Relaxed structures: P4/mmm MnAl(001) on P63/mmc Ru(0001)

5 cells of MnAl(001) on 6 of Ru(0001), with [100] along [11-20]; the film is strained by +0.5% and −3.3% in the plane and +1.5% along its normal. The learned potential PET-MAD placed the film on the substrate, for up to three pairs of terminations. DFT then relaxed up to 6 Å on each side of the interface, with the rest of the substrate held and the rest of the film rigid, and the same atoms of each slab alone.

The interface (20 Al, 20 Mn and 36 Ru atoms), relaxed in r2SCAN+rVV10:
76
Lattice="2.6992 0 0 0 14.0253 0 0 0 38.4" pbc="T T F"
Ru 0.001 1.557 6.64
Ru 1.35 3.895 6.64
Ru 0.001 6.232 6.64
Ru 1.35 8.57 6.64
Ru 0.001 10.907 6.64
Ru 1.35 13.245 6.64
Ru 1.35 0.779 8.692
Ru 0 3.117 8.692
Ru 1.35 5.455 8.692
Ru 0 7.792 8.692
Ru 1.35 10.13 8.692
Ru 0 12.467 8.692
Ru 2.699 1.557 10.843
Ru 1.349 3.895 10.843
Ru 2.699 6.232 10.843
Ru 1.349 8.57 10.843
Ru 2.699 10.907 10.843
Ru 1.349 13.245 10.843
Ru 1.349 0.766 13.023
Ru 2.698 3.102 13.035
Ru 1.349 5.418 13.003
Ru 2.699 7.769 12.979
Ru 1.349 10.117 12.978
Ru 2.699 12.466 13.013
Ru 1.349 8.56 15.04
Ru 2.699 6.224 15.083
Ru 2.698 10.894 15.082
Ru 1.349 13.224 15.141
Ru 2.698 1.556 15.162
Ru 1.349 3.878 15.165
Ru 0 7.787 17.136
Ru 1.348 10.092 17.115
Ru 1.349 0.767 17.221
Ru 1.349 5.535 17.172
Ru 0 12.387 17.243
Ru 0 3.112 17.322
Mn 1.351 7.493 19.344
Mn 1.352 4.578 19.432
Mn 1.351 13.175 19.356
Mn 1.353 1.93 19.463
Mn 1.355 10.398 19.519
Al 0.003 0.508 21.34
Al 0.003 6.092 21.275
Al 0.004 8.912 21.272
Al 0.004 11.762 21.321
Al 0.003 3.291 21.369
Mn 1.352 1.902 23.144
Mn 1.352 4.719 23.121
Mn 1.353 7.513 23.099
Mn 1.353 10.319 23.091
Mn 1.353 13.121 23.14
Al 0.003 0.502 24.933
Al 0.003 3.307 24.933
Al 0.003 6.112 24.933
Al 0.003 8.917 24.933
Al 0.003 11.722 24.933
Mn 1.353 1.904 26.72
Mn 1.353 4.709 26.72
Mn 1.353 7.514 26.72
Mn 1.353 10.319 26.72
Mn 1.353 13.124 26.72
Al 0.003 0.502 28.506
Al 0.003 3.307 28.506
Al 0.003 6.112 28.506
Al 0.003 8.917 28.506
Al 0.003 11.722 28.506
Mn 1.353 1.904 30.293
Mn 1.353 4.709 30.293
Mn 1.353 7.514 30.293
Mn 1.353 10.319 30.293
Mn 1.353 13.124 30.293
Al 0.003 0.502 32.08
Al 0.003 3.307 32.08
Al 0.003 6.112 32.08
Al 0.003 8.917 32.08
Al 0.003 11.722 32.08

The strained slab of P4/mmm MnAl(001) alone (20 Al and 20 Mn atoms), relaxed in r2SCAN+rVV10:
40
Lattice="2.6992 0 0 0 14.0253 0 0 0 25.6" pbc="T T F"
Mn 1.351 1.878 6.548
Mn 1.351 4.683 6.548
Mn 1.351 7.489 6.548
Mn 1.351 10.294 6.548
Mn 1.351 13.099 6.548
Al 0.001 0.476 8.347
Al 0.001 3.281 8.347
Al 0.001 6.086 8.347
Al 0.001 8.891 8.347
Al 0.001 11.696 8.347
Mn 1.351 1.878 10.124
Mn 1.351 4.683 10.124
Mn 1.351 7.489 10.124
Mn 1.351 10.294 10.124
Mn 1.351 13.099 10.124
Al 0.001 0.476 11.907
Al 0.001 3.281 11.907
Al 0.001 6.086 11.907
Al 0.001 8.891 11.907
Al 0.001 11.696 11.907
Mn 1.351 1.878 13.693
Mn 1.351 4.683 13.693
Mn 1.351 7.489 13.693
Mn 1.351 10.294 13.693
Mn 1.351 13.099 13.693
Al 0.001 0.476 15.48
Al 0.001 3.281 15.48
Al 0.001 6.086 15.48
Al 0.001 8.891 15.48
Al 0.001 11.696 15.48
Mn 1.351 1.878 17.267
Mn 1.351 4.683 17.267
Mn 1.351 7.489 17.267
Mn 1.351 10.294 17.267
Mn 1.351 13.099 17.267
Al 0.001 0.476 19.053
Al 0.001 3.281 19.053
Al 0.001 6.086 19.053
Al 0.001 8.891 19.053
Al 0.001 11.696 19.053
